Relaxed structures: BaZrO3/BaSn0.25Ti0.75O3 on LaInO3(001)

Each layer is strained to the substrate's lattice, and an alloy is one ordered cell. In a superlattice, the layers' middles were held while the interfaces relaxed.

Bulk BaSn0.25Ti0.75O3, strained in its (001) plane, started from a⁻a⁻c⁻ tilts (BaSn0.25Ti0.75O3), relaxed in r2SCAN:
{"group": "P4/mmm", "cell": {"a": 5.839, "c": 7.927}, "sites": [["Ba", "4i", 0, 0.5, 0.2539], ["O", "2g", 0, 0, 0.2577], ["O", "2h", 0.5, 0.5, 0.252], ["O", "4j", 0.2562, 0.2562, 0], ["O", "4k", 0.2503, 0.2503, 0.5], ["Sn", "1a", 0, 0, 0], ["Ti", "1b", 0, 0, 0.5], ["Ti", "1c", 0.5, 0.5, 0], ["Ti", "1d", 0.5, 0.5, 0.5]]}

A superlattice of the two layers (24 Ba, 72 O, 3 Sn, 8 Ti and 13 Zr atoms), relaxed in r2SCAN:
120
Lattice="5.839 0 0 0 5.839 0 0.0006 -0.0001 49.4566" pbc="T T T"
Ba 2.867 0.001 2.015
O 2.965 2.921 2.048
Ba 5.789 2.919 2.015
O 0.044 5.838 2.025
Ti 5.649 0 3.952
O 4.449 1.402 3.965
O 1.533 1.52 3.97
Ti 2.733 2.92 3.986
O 1.53 4.317 3.971
O 4.446 4.439 3.966
O 0.045 0 5.89
Ba 2.879 0 5.945
Ba 5.791 2.919 5.945
O 2.955 2.919 5.953
Sn 0 0 7.927
O 1.496 1.496 7.926
O 4.343 1.496 7.927
Ti 2.92 2.919 7.927
O 1.496 4.343 7.926
O 4.343 4.343 7.927
Ba 2.92 0 9.939
Ba 0 2.919 9.939
O 2.919 2.919 9.924
O 0.001 0 9.969
Ti 0 0 11.89
O 1.462 1.462 11.891
O 4.378 1.461 11.89
Ti 2.92 2.919 11.89
O 1.462 4.377 11.89
O 4.378 4.377 11.89
O 0 0 13.811
Ba 2.92 0 13.841
Ba 0 2.919 13.841
O 2.92 2.919 13.856
O 1.501 1.496 15.855
O 4.339 1.496 15.854
Ti 2.921 2.904 15.861
O 1.493 4.344 15.857
O 4.349 4.343 15.857
Sn 0.001 5.831 15.862
Ba 0.001 2.877 17.849
O 2.923 2.949 17.844
O 0.002 0.05 17.903
Ba 2.922 5.785 17.85
O 1.529 1.526 19.836
O 4.325 1.539 19.839
Ti 2.921 2.732 19.826
O 1.399 4.44 19.839
O 4.435 4.454 19.843
Ti 0.003 5.648 19.851
O 0.008 0.043 21.78
Ba 5.838 2.863 21.795
O 2.917 2.961 21.778
Ba 2.924 5.786 21.795
O 4.264 1.338 23.921
O 1.346 1.572 23.934
Zr 2.922 2.911 23.918
O 4.501 4.257 23.921
O 1.579 4.493 23.933
Zr 0.003 5.83 23.93
Ba 0.002 2.916 26.042
O 2.927 2.919 26.046
Ba 2.921 5.836 26.042
O 5.836 5.838 26.047
O 1.619 1.3 28.173
O 4.539 1.617 28.177
Zr 2.921 2.919 28.175
O 1.303 4.22 28.173
O 4.223 4.537 28.178
Zr 0.001 5.838 28.179
O 0.003 -0.001 30.306
Ba 2.92 0 30.306
Ba 0.001 2.919 30.306
O 2.919 2.919 30.305
Zr 0.001 0 32.436
O 4.223 1.303 32.436
O 1.304 1.616 32.436
Zr 2.92 2.919 32.436
O 4.536 4.222 32.436
O 1.617 4.536 32.436
O 0.001 0 34.564
Ba 2.92 0 34.564
Ba 0.001 2.919 34.564
O 2.92 2.919 34.564
Zr 0.001 0 36.691
O 1.617 1.303 36.691
O 4.536 1.616 36.691
Zr 2.92 2.919 36.691
O 1.304 4.223 36.691
O 4.223 4.536 36.691
O 0.001 0 38.819
Ba 2.92 0 38.819
Ba 0.001 2.919 38.819
O 2.92 2.919 38.819
Zr 0.001 0 40.94
O 4.225 1.304 40.939
O 1.305 1.614 40.939
Zr 2.92 2.919 40.938
O 4.535 4.224 40.939
O 1.615 4.534 40.939
Ba 2.92 0 43.061
Ba 0.001 2.919 43.061
O 2.919 2.92 43.056
O 0.001 5.838 43.064
Zr 5.839 0 45.183
O 1.604 1.315 45.176
O 4.524 1.605 45.175
Zr 2.919 2.919 45.173
O 1.314 4.234 45.178
O 4.234 4.525 45.177
Ba 2.919 0 47.305
O 5.839 0.002 47.299
O 2.922 2.918 47.289
Ba 5.837 2.919 47.305
Sn 5.834 0 49.381
O 4.365 1.426 49.386
O 1.426 1.473 49.384
Zr 2.914 2.919 49.391
O 1.468 4.408 49.381
O 4.407 4.37 49.383
